Relaxed surfaces of NbC2Ti2N (P-3m1)

Miller indices refer to the conventional cell with roughly a = 3.1 Å, c = 7.5 Å. A slab's termination, or an adsorbate's site, needn't be the most stable one. Unless it was free, the lattice is the bulk crystal's, which may come from another functional.

A (01-12) slab (10 C, 5 N, 5 Nb and 10 Ti atoms), relaxed in r2SCAN:
30
Lattice="3.0798 0 0 0 9.2284 0 0 0 23.573" pbc="T T F"
C 1.54 1.6 7.33
C 1.54 7.625 7.415
Ti 0 3.113 7.533
N 1.54 4.65 7.495
Nb 0 9.215 7.51
Ti 0 6.153 7.608
Nb 1.54 1.537 9.611
C 0 3.143 9.56
N 0 6.166 9.596
Ti 1.54 7.709 9.642
C 0 9.174 9.601
Ti 1.54 4.608 9.655
Ti 0 0.002 11.735
C 1.54 1.482 11.82
Nb 0 3.083 11.787
C 1.54 4.685 11.753
Ti 0 6.165 11.838
N 1.54 7.698 11.787
Ti 1.54 1.559 13.918
Ti 1.54 7.687 13.931
N 0 0.001 13.977
C 0 3.024 14.013
Nb 1.54 4.63 13.963
C 0 6.221 13.972
Ti 0 0.013 15.965
Ti 0 3.054 16.04
N 1.54 1.516 16.078
Nb 0 6.18 16.063
C 1.54 4.567 16.243
C 1.54 7.771 16.158
